Relaxed surfaces of Li2Rh5NiB2 (P4/mbm)

Miller indices refer to the conventional cell with roughly a = 9.2 Å, c = 2.9 Å. A slab's termination, or an adsorbate's site, needn't be the most stable one. Unless it was free, the lattice is the bulk crystal's, which may come from another functional.

A (110) slab (8 B, 8 Li, 4 Ni and 20 Rh atoms, net moment 0.2 μB), relaxed in r2SCAN:
40
Lattice="2.8293 0 0 0 13.0134 0 0 0 27.3548" pbc="T T F"
Ni 0 12.996 7.165
Li 0 3.004 8.26
Rh 1.415 8.281 8.282
Rh 1.415 11.228 8.255
B 0 9.717 8.659
Rh 1.415 0.773 9.086
Rh 1.415 5.796 9.089
B 0 4.946 10.328
B 0 1.628 10.4
Rh 1.415 3.279 10.369
Rh 1.415 9.748 10.479
Li 0 7.53 10.627
Li 0 12.016 10.587
Rh 1.415 0.97 11.841
Rh 1.415 5.583 11.814
B 0 9.779 12.08
Li 0 3.287 12.654
Rh 1.415 8.4 12.842
Rh 1.415 11.164 12.811
Ni 0 0.007 13.695
Ni 0 6.514 13.66
Rh 1.415 1.893 14.512
Rh 1.415 4.657 14.543
Li 0 9.794 14.701
B 0 3.273 15.274
Rh 1.415 7.477 15.514
Rh 1.415 12.089 15.541
Li 0 1.024 16.728
Li 0 5.51 16.768
Rh 1.415 3.241 16.875
B 0 8.134 16.955
Rh 1.415 9.786 16.986
B 0 11.453 17.027
Rh 1.415 7.279 18.269
Rh 1.415 12.303 18.265
B 0 3.211 18.696
Rh 1.415 1.774 19.073
Rh 1.415 4.721 19.1
Li 0 9.511 19.095
Ni 0 6.49 20.189

A (110) slab (8 B, 8 Li, 4 Ni and 20 Rh atoms), relaxed in r2SCAN with the first 14 atoms held:
40
Lattice="2.8293 0 0 0 13.0134 0 0 0 26.4496" pbc="T T F"
Rh 1.415 0.901 11.813
Rh 1.415 5.606 11.813
B 0 9.76 12.077
Li 0 3.253 12.69
Rh 1.415 8.367 12.772
Rh 1.415 11.153 12.772
Ni 0 0 13.677
Ni 0 6.507 13.677
Rh 1.415 1.86 14.583
Rh 1.415 4.647 14.583
Li 0 9.76 14.665
B 0 3.253 15.278
Rh 1.415 7.407 15.542
Rh 1.415 12.113 15.542
Ni 0 0.019 7.136
Ni 0 6.488 7.136
Rh 1.415 8.275 8.219
Rh 1.415 11.245 8.219
Li 0 3.253 8.278
B 0 9.76 8.641
Rh 1.415 0.793 9.054
Rh 1.415 5.714 9.054
B 0 1.605 10.383
Rh 1.415 3.253 10.427
B 0 4.902 10.383
Rh 1.415 9.76 10.442
Li 0 7.515 10.524
Li 0 12.005 10.524
Li 0 1.034 16.77
Li 0 5.472 16.77
Rh 1.415 3.253 16.896
Rh 1.415 9.76 16.949
B 0 8.092 17.016
B 0 11.428 17.016
Rh 1.415 7.216 18.253
Rh 1.415 12.304 18.253
B 0 3.253 18.688
Li 0 9.76 19.018
Rh 1.415 1.782 19.093
Rh 1.415 4.725 19.093

A (100) slab (16 B, 16 Li, 8 Ni and 40 Rh atoms), relaxed in r2SCAN:
80
Lattice="2.8293 0 0 0 18.4047 0 0 0 33.4353" pbc="T T F"
Rh 1.415 3.914 7.349
Rh 1.415 13.117 7.349
Li 0 6.336 8.528
Li 0 15.539 8.528
B 0 3.397 8.705
B 0 12.599 8.705
Rh 1.415 2.031 9.456
Rh 1.415 11.233 9.456
Ni 0 9.144 9.551
Ni 0 18.346 9.551
Rh 1.415 4.691 9.889
Rh 1.415 13.894 9.889
Rh 1.415 7.365 10.685
Rh 1.415 16.567 10.685
B 0 5.839 11.014
B 0 15.041 11.014
Li 0 3.111 11.559
Li 0 12.313 11.559
Rh 1.415 0.65 11.66
Rh 1.415 9.852 11.66
Rh 1.415 5.313 12.515
Rh 1.415 14.515 12.515
Li 0 7.559 12.958
Li 0 16.762 12.958
B 0 1.077 13.154
B 0 10.28 13.154
Rh 1.415 2.559 13.749
Rh 1.415 11.762 13.749
Ni 0 4.513 14.411
Rh 1.415 9.183 14.415
Ni 0 13.715 14.411
Rh 1.415 18.386 14.415
Rh 1.415 6.494 15.127
Rh 1.415 15.696 15.127
B 0 7.977 15.557
B 0 17.179 15.557
Li 0 1.597 16.007
Li 0 10.8 16.007
Rh 1.415 3.915 16.394
Rh 1.415 13.117 16.394
Rh 1.415 8.514 17.042
Rh 1.415 17.716 17.042
Li 0 6.198 17.431
Li 0 15.4 17.431
B 0 3.373 17.874
B 0 12.576 17.874
Rh 1.415 1.891 18.315
Rh 1.415 11.093 18.315
Rh 1.415 4.579 19.021
Ni 0 9.113 19.025
Rh 1.415 13.781 19.021
Ni 0 18.315 19.025
Rh 1.415 7.16 19.683
Rh 1.415 16.362 19.683
B 0 5.679 20.281
B 0 14.881 20.281
Li 0 2.963 20.481
Li 0 12.165 20.481
Rh 1.415 0.719 20.919
Rh 1.415 9.921 20.919
Rh 1.415 5.248 21.774
Rh 1.415 14.45 21.774
Li 0 7.71 21.877
Li 0 16.912 21.877
B 0 1.235 22.423
B 0 10.438 22.423
Rh 1.415 2.761 22.751
Rh 1.415 11.963 22.751
Rh 1.415 0.089 23.545
Rh 1.415 9.291 23.545
Ni 0 4.546 23.879
Ni 0 13.748 23.879
Rh 1.415 6.631 23.984
Rh 1.415 15.833 23.984
B 0 7.999 24.735
B 0 17.201 24.735
Li 0 1.732 24.91
Li 0 10.935 24.91
Rh 1.415 8.521 26.087
Rh 1.415 17.724 26.087

A (210) slab (24 B, 24 Li, 12 Ni and 60 Rh atoms), relaxed in r2SCAN with the first 52 atoms held:
120
Lattice="2.8293 0 0 0 41.1523 0 0 0 26.8704" pbc="T T F"
Li 0 5.457 11.286
Li 0 26.033 11.286
Ni 0 2.058 11.377
Rh 1.415 7.966 11.373
Rh 1.415 12.346 11.377
Rh 1.415 16.726 11.382
Ni 0 22.634 11.377
Rh 1.415 28.542 11.373
Rh 1.415 32.922 11.377
Rh 1.415 37.302 11.382
Li 0 19.235 11.469
Li 0 39.812 11.469
Li 0 10.198 12.094
Li 0 30.774 12.094
Rh 1.415 0.58 12.824
Rh 1.415 21.156 12.824
Rh 1.415 3.502 12.861
B 0 7.738 12.913
B 0 12.869 12.946
Rh 1.415 24.078 12.861
B 0 28.315 12.913
B 0 33.445 12.946
Rh 1.415 14.411 13.165
Rh 1.415 34.987 13.165
Rh 1.415 6.173 13.435
Ni 0 16.461 13.435
Rh 1.415 26.75 13.435
Ni 0 37.038 13.435
Rh 1.415 18.512 13.706
Rh 1.415 39.088 13.706
B 0 20.054 13.925
B 0 40.63 13.925
B 0 4.608 13.957
Rh 1.415 8.845 14.009
Rh 1.415 11.767 14.046
B 0 25.184 13.957
Rh 1.415 29.421 14.009
Rh 1.415 32.343 14.046
Li 0 2.149 14.777
Li 0 22.725 14.777
Li 0 13.688 15.401
Li 0 34.264 15.401
Rh 1.415 0.001 15.493
Rh 1.415 4.381 15.497
Ni 0 10.289 15.493
Rh 1.415 16.197 15.489
Rh 1.415 20.577 15.493
Rh 1.415 24.957 15.497
Ni 0 30.865 15.493
Rh 1.415 36.773 15.489
Li 0 6.89 15.585
Li 0 27.466 15.585
Ni 0 34.983 7.204
Rh 1.415 20.219 7.281
Rh 1.415 40.811 7.271
Li 0 17.579 7.402
Li 0 38.079 7.379
Li 0 1.946 8.112
Li 0 22.503 8.122
Rh 1.415 13.065 8.815
B 0 20.046 8.776
Rh 1.415 33.615 8.783
Rh 1.415 36.268 8.831
B 0 40.648 8.761
Rh 1.415 15.64 8.875
B 0 4.738 9.121
B 0 25.302 9.121
Rh 1.415 6.185 9.212
Ni 0 8.287 9.211
Rh 1.415 26.749 9.22
Ni 0 28.846 9.198
Rh 1.415 18.445 9.321
Rh 1.415 39.045 9.309
Rh 1.415 10.286 9.73
B 0 11.85 9.679
Rh 1.415 30.841 9.746
B 0 32.374 9.685
Rh 1.415 3.448 9.76
B 0 16.854 9.786
Rh 1.415 24.011 9.757
B 0 37.488 9.816
Rh 1.415 0.594 9.897
Rh 1.415 21.148 9.909
Li 0 14.486 10.838
Li 0 35.064 10.783
Li 0 39.01 16.034
Li 0 18.434 16.089
Rh 1.415 8.81 16.909
Rh 1.415 11.782 16.921
Rh 1.415 29.394 16.909
Rh 1.415 32.387 16.902
Rh 1.415 2.082 17.129
B 0 16.009 17.058
Rh 1.415 22.674 17.117
B 0 36.647 17.09
B 0 0.523 17.191
B 0 21.143 17.186
Rh 1.415 35.052 17.55
Rh 1.415 6.15 17.587
Rh 1.415 14.451 17.563
Rh 1.415 26.735 17.586
Ni 0 4.09 17.668
Ni 0 24.68 17.674
Rh 1.415 17.228 18.042
Rh 1.415 37.858 18.002
Rh 1.415 40.445 18.043
B 0 7.661 18.087
B 0 12.848 18.092
Rh 1.415 19.892 18.08
B 0 28.243 18.088
B 0 33.451 18.077
Li 0 30.9 18.631
Li 0 10.307 18.65
Rh 1.415 8.12 19.506
Li 0 15.401 19.485
Rh 1.415 28.712 19.504
Rh 1.415 33.188 19.544
Li 0 35.874 19.47
Rh 1.415 12.596 19.556
Ni 0 18.524 19.659

A (310) slab (16 B, 16 Li, 8 Ni and 40 Rh atoms, net moment 0.4 μB), relaxed in r2SCAN with the first 33 atoms held:
80
Lattice="2.8293 0 0 0 29.0994 0 0 0 26.7184" pbc="T T F"
Rh 1.415 1.271 11.008
Rh 1.415 22.021 11.004
Rh 1.415 8.758 11.433
B 0 26.169 11.556
Li 0 6.262 11.701
Li 0 11.07 11.831
B 0 21.086 12.249
Ni 0 2.91 12.273
B 0 13.835 12.297
Rh 1.415 15.392 12.295
Ni 0 17.46 12.273
Rh 1.415 19.529 12.251
Li 0 23.85 12.715
Li 0 28.658 12.845
B 0 8.751 12.99
Rh 1.415 26.162 13.113
Rh 1.415 4.55 13.538
Rh 1.415 12.899 13.542
Rh 1.415 7.275 13.728
Rh 1.415 21.825 13.728
Rh 1.415 1.652 13.915
Rh 1.415 10.001 13.918
Rh 1.415 17.488 14.344
B 0 5.8 14.466
Li 0 14.992 14.612
Li 0 19.8 14.741
B 0 0.716 15.16
Ni 0 11.641 15.183
B 0 22.565 15.207
Rh 1.415 24.122 15.205
Ni 0 26.19 15.183
Rh 1.415 28.259 15.161
Li 0 3.481 15.626
Rh 1.415 18.684 7.763
B 0 20.165 7.773
Rh 1.415 15.941 7.879
Rh 1.415 13.352 8.199
Rh 1.415 21.426 8.389
Rh 1.415 29.067 8.541
B 0 17.205 8.639
Li 0 2.357 9.043
Li 0 26.373 9.03
Ni 0 8.75 9.233
B 0 12.318 9.257
Ni 0 23.37 9.252
Rh 1.415 6.682 9.548
Rh 1.415 10.787 9.536
B 0 5.237 9.657
B 0 0.028 10.038
Li 0 15.084 9.96
Li 0 19.725 10.04
Rh 1.415 17.364 10.215
Rh 1.415 4.057 10.477
Rh 1.415 24.813 10.738
Rh 1.415 13.097 10.85
Rh 1.415 27.613 10.807
Li 0 8.399 15.608
B 0 17.535 15.932
Rh 1.415 5.826 16.085
Rh 1.415 13.324 16.386
Rh 1.415 21.551 16.433
Rh 1.415 1.445 16.614
Rh 1.415 16.048 16.635
Rh 1.415 10.405 16.796
Rh 1.415 18.854 16.78
Rh 1.415 26.115 17.153
B 0 14.545 17.396
Li 0 23.646 17.396
Li 0 28.55 17.555
Rh 1.415 3.844 17.847
Rh 1.415 7.865 17.752
B 0 2.314 18.129
B 0 9.404 18.109
Ni 0 20.408 18.159
Ni 0 5.875 18.304
Li 0 12.114 18.32
Li 0 17.213 18.433
Rh 1.415 14.506 18.882
Rh 1.415 1.417 19.272
Rh 1.415 10.045 19.451
